Relaxed structures: amorphous Si57Li35Zn8 oxide

A learned potential made each cell by melting and quenching, and DFT then relaxed it at 0 K.

A cell of the glass, with its volume free (Li14O56Si23Zn3), relaxed in r2SCAN+rVV10:
96
Lattice="10.574 0 0 0 10.574 0 0 0 10.574" pbc="T T T"
O 10.308 6.009 0.092
O 4.422 6.214 0.247
O 2.865 9.851 0.164
O 8.428 0.006 0.512
Si 9.705 1.044 0.617
O 0.476 0.133 0.665
Li 7.442 4.855 0.659
Si 1.399 9.374 0.672
O 4.413 1.381 0.857
O 2.512 3.574 1.043
O 10.375 4.05 1.537
Si 0.235 5.616 1.585
Li 7.914 7.666 1.704
O 1.825 5.807 1.843
O 6.56 6.273 1.833
Si 4.974 6.479 1.775
O 9.524 1.657 2.138
O 7.782 3.714 2.074
O 1.411 8.884 2.183
O 4.395 7.9 2.265
Si 9.235 3.266 2.446
Si 4.364 1.509 2.477
Si 2.898 4.275 2.472
O 9.953 6.498 2.619
O 4.168 5.328 2.65
Zn 2.461 7.378 2.758
O 5.926 1.275 2.947
O 3.872 2.955 3.035
Li 8.513 10.524 2.977
Li 1.651 0.047 3.116
O 3.491 0.32 3.101
Li 6.686 4.75 3.102
O 8.664 8.672 3.229
O 1.819 4.265 3.729
Zn 4.195 9.207 3.661
Si 9.525 7.496 3.857
O 9.71 3.633 3.957
Si 6.199 0.931 4.497
O 1.009 2.021 4.631
Si 0.624 3.616 4.614
O 2.897 7.999 4.576
O 5.873 9.832 4.632
O 7.829 0.969 4.706
O 8.679 6.473 4.828
O 0.251 7.874 4.759
Li 4.668 3.667 4.929
O 6.462 4.806 4.983
O 1.57 10.185 4.963
Si 1.61 8.577 5.383
O 5.384 1.828 5.522
Si 7.301 6.025 5.564
O 6.42 7.413 5.725
Si 0.955 0.877 5.775
Si 6.439 8.995 5.956
O 10.015 0.426 6.119
O 0.504 4.293 6.068
Si 8.42 0.605 6.246
Li 6.745 2.998 6.363
O 7.877 9.607 6.378
Li 3.828 1.626 6.709
O 3.59 3.639 6.783
Li 9.967 5.799 6.771
O 7.936 5.618 7.046
O 1.564 8.543 6.953
O 1.707 1.405 7.092
O 5.36 9.434 7.071
O 7.908 1.721 7.235
Zn 1.645 3.423 7.32
Li 10.252 8.82 7.41
O 5.98 4.141 7.834
Si 4.358 4.311 8.014
O 4.03 5.918 8.224
O 10.244 7.025 8.238
Li 1.758 7.397 8.295
Si 7.204 5.109 8.41
Si 5.382 9.569 8.674
O 9.537 10.01 8.713
Li 0.403 0.923 8.779
Li 8.286 2.428 8.917
O 4.544 0.336 9.025
O 6.459 6.377 9.13
O 1.372 3.986 9.155
O 4.598 8.283 9.25
O 6.872 9.594 9.258
O 3.999 3.61 9.432
O 8.138 4.331 9.416
Si 4.884 6.713 9.375
O 2.368 1.661 9.818
Si 10.149 7.355 9.778
Si 8.416 9.605 9.752
Li 10.089 3.999 9.949
O 9.793 2.069 9.991
Si 2.512 3.289 10.043
O 0.914 8.256 10.158
Si 3.552 0.653 10.28
O 8.779 8.088 10.354

A cell of the glass, with its volume free (Li14O57Si23Zn4), relaxed in r2SCAN+rVV10:
98
Lattice="10.7378 0 0 0 10.7378 0 0 0 10.7378" pbc="T T T"
O 4.214 8.2 0.048
Si 3.924 0.541 0.145
O 4.841 3.803 0.289
Si 5.004 5.414 0.435
O 0.235 6.686 0.386
O 2.519 10.484 0.364
Si 7.894 6.544 0.493
O 6.439 5.897 0.997
O 1.447 2.389 1.075
Zn 8.17 3.311 1.137
O 0.146 9.711 1.237
O 8.898 5.475 1.318
O 8.038 7.96 1.277
O 3.88 6.07 1.408
Si 3.848 7.718 1.528
O 4.463 1.033 1.589
Si 1.674 9.786 1.605
Si 10.439 5.962 1.695
O 2.391 8.327 1.947
O 6.973 2.026 2.023
O 9.66 2.568 2.036
Si 0.453 3.044 2.119
O 0.527 4.689 2.164
Li 9.555 8.806 2.165
Li 2.675 1.882 2.446
Li 8.654 1.119 2.649
Si 5.569 1.631 2.631
Zn 6.724 7.791 2.619
O 4.872 8.161 2.698
O 2.061 0.021 2.897
O 10.395 7.093 2.883
O 4.691 2.884 3.312
O 1.129 2.693 3.601
O 5.738 0.532 3.854
O 8.955 0.041 4.162
Li 3.225 7.803 4.242
Si 0.401 7.475 4.309
O 0.683 9.112 4.282
O 7.38 7.853 4.385
Si 1.831 10.285 4.454
O 1.691 6.644 4.634
Li 5.637 8.788 4.652
Si 4.952 3.37 4.845
O 6.502 3.834 4.993
Li 1.987 4.828 4.963
Si 0.706 2.337 5.148
O 3.132 9.612 5.058
O 4.059 4.697 5.205
O 1.244 0.779 5.325
O 9.808 2.309 5.328
Li 9.856 9.529 5.32
Si 8.861 0.99 5.435
O 9.886 7.57 5.364
Si 5.869 0.809 5.476
Si 8.291 7.212 5.546
O 4.61 7.43 5.485
O 8.297 5.574 5.56
O 7.335 1.416 5.809
O 4.793 2.033 5.78
O 1.344 3.434 6.087
Si 7.181 4.641 6.221
Si 4.526 6 6.151
O 5.702 10.153 6.275
O 9.41 0.096 6.721
Zn 3.965 9.037 6.697
O 5.939 5.535 6.851
O 7.873 7.74 6.994
O 3.414 6.135 7.313
O 7.785 3.852 7.491
Li 0.769 4.173 7.64
Zn 6.991 9.375 7.645
Si 9.275 0.266 8.381
Li 6.585 6.774 8.431
O 3.199 9.273 8.446
Li 9.072 7.869 8.516
O 5.589 8.351 8.481
O 8.27 1.542 8.59
Li 1.325 9.584 8.627
O 10.711 5.387 8.747
O 5.787 2.672 8.804
Si 7.415 2.881 8.782
O 3.389 4.009 8.775
Si 3.427 5.639 8.837
O 8.454 9.706 8.879
O 0.223 8.091 8.986
O 10.704 0.33 9.1
Li 8.947 5.032 9.065
Si 4.481 9.022 9.413
Si 0.621 6.63 9.521
Si 4.43 3.072 9.604
O 4.853 5.915 9.608
O 2.25 6.361 9.606
O 8.063 6.592 9.66
O 3.539 1.782 9.935
O 7.915 3.701 10.056
O 5.023 10.437 10.068
Li 10.169 9.404 10.233
Li 1.022 1.272 10.39

A cell of the glass, with its volume free (Li14O56Si23Zn3), relaxed in r2SCAN+rVV10:
96
Lattice="10.4872 0 0 0 10.4872 0 0 0 10.4872" pbc="T T T"
O 4.621 4.496 0.122
Si 5.389 8.762 0.081
O 2.083 4.178 0.801
Zn 2.393 8.628 0.79
Si 0.457 0.572 1.038
O 9.453 4.273 1.015
Li 9.994 7.815 0.968
Zn 8.04 0.093 1.144
Si 7.922 4.664 1.061
O 9.539 1.295 1.181
Si 3.573 3.865 1.224
O 7.489 6.246 1.161
O 3.895 2.264 1.409
O 0.659 9.497 1.414
O 5.857 8.427 1.637
O 3.404 10.057 1.745
O 2.334 6.919 1.779
Li 4.194 6.852 1.828
O 8.356 8.736 1.828
O 1.48 1.453 1.981
Si 7.256 7.602 2.029
Si 3.049 1.076 2.132
Li 0.543 3.933 2.113
O 7.171 3.811 2.23
O 6.799 1.033 2.292
Li 5.367 10.22 2.531
O 4.147 4.604 2.627
O 10.304 7.142 2.696
Si 1.259 6.588 2.984
Si 7.038 2.423 3.056
Li 9.48 8.66 3.372
Li 1.531 9.418 3.38
O 1.288 5.044 3.489
O 6.853 7.082 3.502
O 3.414 1.054 3.711
O 5.675 2.721 3.911
Si 4.749 4.033 4.031
O 8.269 2.372 4.137
O 1.855 7.59 4.256
O 4.486 7.592 4.534
Si 5.879 6.762 4.728
O 5.591 5.175 4.804
O 0.655 10.014 4.886
O 3.531 3.427 4.954
O 8.796 8.491 5.05
Si 3.316 1.812 5.116
Zn 1.557 4.647 5.3
Si 3.061 7.313 5.321
O 6.382 9.744 5.502
O 1.819 1.786 5.692
Si 8.381 2.299 5.743
Li 0.07 8.341 5.685
O 3.043 5.815 5.829
Si 0.64 0.683 5.945
O 4.449 1.134 6.02
Si 7.543 8.633 5.96
O 6.668 7.192 6.088
O 9.686 1.43 6.159
Si 5.895 0.521 6.401
O 7.041 1.65 6.369
O 8.526 3.753 6.469
O 2.844 8.306 6.615
O 0.671 4.295 6.862
Li 7.158 5.38 7.235
Li 3.687 5.115 7.425
O 7.983 9.057 7.444
O 0.939 0.198 7.496
Si 9.745 4.122 7.564
O 0.557 7.465 7.589
O 5.663 0.069 7.933
O 9.135 5.638 8.02
Si 2.156 7.689 7.988
O 5.538 4.876 8.237
Li 9.71 1.139 8.625
O 2.906 6.427 8.576
Si 1.868 0.085 8.807
O 3.294 0.839 8.816
O 9.787 3.096 8.794
Si 10.067 6.775 8.763
Si 7.963 8.999 9.044
Si 4.895 0.834 9.132
O 2.105 8.97 9.089
O 5.415 2.344 9.277
Li 4.635 6.404 9.251
O 9.142 7.942 9.435
Si 5.724 3.928 9.514
O 6.572 8.28 9.565
O 8.236 10.442 9.663
O 0.937 0.736 9.949
O 0.445 6.236 9.961
O 7.216 4.056 10.169
Li 0.374 4.336 10.209
Li 9.007 2.706 10.442
Li 2.176 5.953 10.448
O 5.233 10.376 10.413
O 4.125 7.815 10.456

A cell of the glass, with its volume free (Li14O56Si23Zn3), relaxed in r2SCAN+rVV10:
96
Lattice="10.494 0 0 0 10.494 0 0 0 10.494" pbc="T T T"
O 0.422 6.62 0.163
Li 3.972 7.219 0.243
Li 3.051 9.39 0.216
Si 4.351 1.628 0.262
O 9.036 0.938 0.438
Si 8.832 9.834 0.386
O 3.029 0.781 0.453
Li 5.314 4.912 0.464
O 4.922 8.94 0.551
O 9.79 3.35 0.686
O 4.168 3.177 0.789
Si 2.843 4.149 1.002
Li 7.907 4.245 0.985
O 10.102 9.068 0.97
O 3.452 5.608 1.122
O 7.435 9.525 1.141
O 5.588 1.015 1.178
Si 0.547 7.775 1.303
Si 5.859 9.891 1.402
O 2.057 8.229 1.537
Si 9.403 2.019 1.66
Li 1.664 0.37 1.933
O 6.355 4.742 1.998
Li 6.199 2.812 2.34
O 2.017 3.632 2.321
O 8.034 2.4 2.365
O 0.126 1.442 2.504
Li 3.011 6.787 2.604
O 10.274 7.165 2.632
O 5.562 9.814 3.024
O 6.017 7.228 3.055
O 9.922 4.287 3.337
Si 6.181 5.615 3.286
Si 1.059 4.16 3.484
Li 4.065 0.926 3.641
Li 7.415 1.317 3.757
O 1.575 5.698 3.783
Si 5.364 8.452 3.905
O 2.33 10.466 3.936
O 5.74 2.084 4.047
O 3.745 8.178 4.024
O 4.809 5.271 4.127
Si 0.416 6.844 4.079
Li 0.749 1.144 4.219
O 7.488 5.397 4.27
Si 8.97 4.831 4.574
O 1.133 8.146 4.648
Si 2.487 9.056 4.677
O 1.253 3.158 4.766
O 9.818 6.151 5.081
O 3.594 2.204 5.31
O 6.125 8.693 5.293
O 8.004 1.017 5.481
Si 5.221 2.416 5.499
O 8.871 3.66 5.688
Si 4.513 5.159 5.724
Si 2.435 3.171 5.885
O 2.986 4.673 6.003
O 5.449 3.885 6.186
O 2.8 9.108 6.265
Si 8.719 2.146 6.368
Zn 6.721 7.165 6.356
Zn 7.146 10.037 6.413
O 10.243 1.531 6.515
O 4.74 6.531 6.498
O 5.684 1.422 6.691
O 8.149 8.452 6.974
O 1.95 2.586 7.294
O 7.235 5.712 7.482
Si 0.825 1.506 7.722
O 8.126 2.474 7.825
Li 8.642 4.448 7.752
Si 2.632 9.67 7.77
O 3.618 0.442 7.862
O 1.196 10.45 7.947
Si 5.167 0.718 8.066
Zn 3.608 6.827 8.089
O 6.137 9.964 8.233
O 10.095 7.348 8.312
O 1.953 6.035 8.428
Si 8.706 8.159 8.446
Li 6.534 3.196 8.605
O 2.999 8.582 8.873
O 10.223 4.764 8.977
Si 6.737 5.996 9.007
Li 8.811 1.26 9.081
O 0.167 2.113 9.076
Si 0.539 6.253 9.066
O 5.15 1.826 9.29
O 5.218 6.547 9.293
O 8.842 9.594 9.256
O 7.65 7.344 9.424
Li 5.828 8.499 9.44
O 6.967 4.629 9.822
Si 0.277 3.524 9.902
O 1.81 3.815 10.285

A cell of the glass, with its volume free (Li14O56Si23Zn3), relaxed in r2SCAN+rVV10:
96
Lattice="10.7332 0 0 0 10.7332 0 0 0 10.7332" pbc="T T T"
O 8.01 6.36 0.027
O 5.71 0.058 0.063
Si 6.703 1.346 0.071
O 5.303 4.904 0.24
O 0.7 6.321 0.178
O 7.68 8.874 0.821
O 10.314 8.886 0.808
O 5.707 7.329 0.916
Zn 1.286 8.047 1.094
O 9.278 4.461 1.335
Li 0.425 4.848 1.251
O 1.995 9.995 1.332
Li 5.66 9.369 1.354
O 7.389 1.677 1.466
Si 5.57 5.807 1.534
Si 8.44 5.792 1.529
Si 9.038 8.629 1.699
O 2.598 7.041 1.954
O 6.991 5.387 2.232
O 9.028 7.092 2.29
Li 8.035 3.246 2.374
O 2.009 4.311 2.438
O 2.016 1.546 2.721
O 4.464 5.428 2.677
Si 2.829 5.749 2.793
Si 2.027 10.622 2.788
Zn 6.659 0.87 3.045
O 8.983 9.599 3.017
O 5.829 9.93 3.112
Si 2.079 2.99 3.496
O 6.38 2.686 3.732
O 3.255 10.067 3.69
Li 4.941 3.8 3.809
O 0.739 10.207 3.756
Si 10.085 9.478 4.197
O 8.828 2.989 4.333
O 2.443 6.017 4.34
Si 4.737 9.833 4.273
O 0.69 3.021 4.405
O 3.341 3.174 4.418
O 9.923 5.321 4.394
O 10.231 7.958 4.684
Si 10.093 3.799 4.921
Si 7.353 2.606 5.015
O 4.824 8.432 5.139
O 7.525 0.973 5.225
O 5 0.3 5.344
Li 0.581 0.707 5.485
Si 9.865 6.572 5.484
O 9.689 10.396 5.46
Si 2.081 6.324 5.848
Si 8.35 0.071 6.317
Li 3.237 3.292 6.259
O 6.975 3.414 6.306
O 0.553 6.268 6.257
O 2.558 7.825 6.314
O 8.602 6.527 6.428
O 10.078 3.754 6.55
Si 4.128 8.213 6.59
O 2.927 5.209 6.722
Si 4.618 0.411 6.896
O 3.405 1.503 6.985
O 7.579 9.602 6.951
O 1.195 0.149 7.118
Li 7.673 4.931 7.161
O 8.914 1.159 7.4
Li 7.661 7.827 7.427
Li 1.226 9.011 7.432
O 4.121 9.627 7.381
O 4.689 6.955 7.47
O 1.43 2.785 7.795
Si 2.032 1.241 7.893
Li 6.984 2.373 7.892
O 5.671 0.854 8.005
Si 0.084 3.663 7.998
Si 3.744 5.727 8.063
O 4.597 4.446 8.555
Li 6.636 9.918 8.583
O 0.289 5.097 8.674
O 0.574 7.869 8.748
Si 9.329 1.29 8.984
O 7.192 4.209 9.027
O 9.832 2.878 9.053
O 2.652 6.241 9.108
O 6.767 8.112 9.151
O 2.535 0.917 9.401
Si 1.004 6.452 9.35
O 10.354 0.274 9.585
Zn 4.363 0.834 9.673
O 7.842 1.256 9.655
Si 5.753 4.066 9.67
Li 10.259 9.12 9.675
Li 8.83 4.412 10.006
O 5.605 2.504 10.225
Li 1.209 0.229 10.62
Si 7.019 7.669 10.621

A cell of the glass, with its volume free (Li14O56Si23Zn3), relaxed in r2SCAN+rVV10:
96
Lattice="10.4253 0 0 0 10.4253 0 0 0 10.4253" pbc="T T T"
O 1.731 7.125 0.121
O 6.916 2.267 0.224
O 3.791 1.358 0.48
O 6.424 4.776 0.579
Si 5.621 8.843 0.687
O 0.071 2.861 0.872
Si 6.874 6.274 0.873
Si 3.739 2.886 0.984
O 1.683 10.318 1.018
Li 8.858 1.905 1.133
O 7.049 9.515 1.109
O 5.6 7.276 1.181
O 4.19 9.305 1.276
Si 3.188 0.178 1.434
Si 6.584 3.333 1.391
Si 1.143 6.763 1.619
O 10.156 7.529 1.846
O 5.026 3.16 1.931
O 1 5.189 1.851
O 2.52 3.145 2.026
Si 0.879 3.541 2.037
O 7.856 6.233 2.122
Li 0.182 10.093 2.338
O 7.658 3.308 2.542
O 8.716 0.538 2.564
Si 7.613 9.822 2.648
Li 4.213 7.142 2.65
O 2.157 7.399 2.741
Si 8.981 7.087 2.929
O 3.612 0.632 2.994
O 8.261 8.485 3.315
O 6.121 9.994 3.32
Li 3.823 3.829 3.363
O 0.368 3.067 3.492
Li 8.876 2.278 3.585
O 4.367 5.618 3.66
Li 7.903 4.646 3.8
O 1.256 9.782 3.882
Si 4.611 10.114 3.892
Si 2.126 8.487 4.019
O 9.472 6.109 4.077
O 3.784 8.702 4.062
Li 1.578 1.248 4.361
Zn 0.186 4.465 4.901
Li 2.836 6.012 4.872
Si 5.189 5.207 4.974
O 6.736 5.374 5.102
O 4.643 3.61 5.277
O 2.145 4.359 5.272
O 1.757 7.541 5.327
O 4.911 0.231 5.371
O 7.273 1.43 5.436
O 8.858 3.566 5.371
Li 8.473 5.713 5.794
O 2.579 1.825 5.935
O 7.308 9.303 5.906
Si 3.149 3.329 5.978
Si 6.387 0.232 6.058
O 4.352 6.038 6.186
O 9.88 8.431 6.203
Si 8.201 2.466 6.33
O 0.024 5.789 6.491
Si 0.586 7.284 6.471
O 9.417 1.519 6.942
Si 8.425 8.657 6.888
O 5.094 8.259 7.297
O 8.018 7.159 7.38
O 7.219 2.942 7.505
Li 5.6 3.795 7.474
O 5.905 0.337 7.622
Zn 2.194 0.927 7.601
O 3.569 3.734 7.552
Si 4.791 6.704 7.585
Li 10.296 4.746 8.036
O 1.269 7.521 7.973
O 8.568 9.67 8.144
Si 9.59 0.544 8.248
O 6.022 5.771 8.158
Si 4.879 9.613 8.199
O 0.658 0.012 8.391
O 3.369 10.022 8.425
Si 7.589 6.135 8.57
O 8.578 4.893 8.733
O 3.649 6.662 8.748
O 1.71 2.417 8.849
Si 2.607 3.705 8.876
O 1.617 5.036 8.886
Si 2.063 6.597 9.039
Zn 8.039 3.057 9.249
O 9.075 1.34 9.555
O 5.652 9.199 9.567
Li 1.774 9.512 9.564
Li 7.271 0.437 9.899
O 7.54 6.946 9.98
O 3.628 3.873 10.137
Li 0.687 1.528 10.183
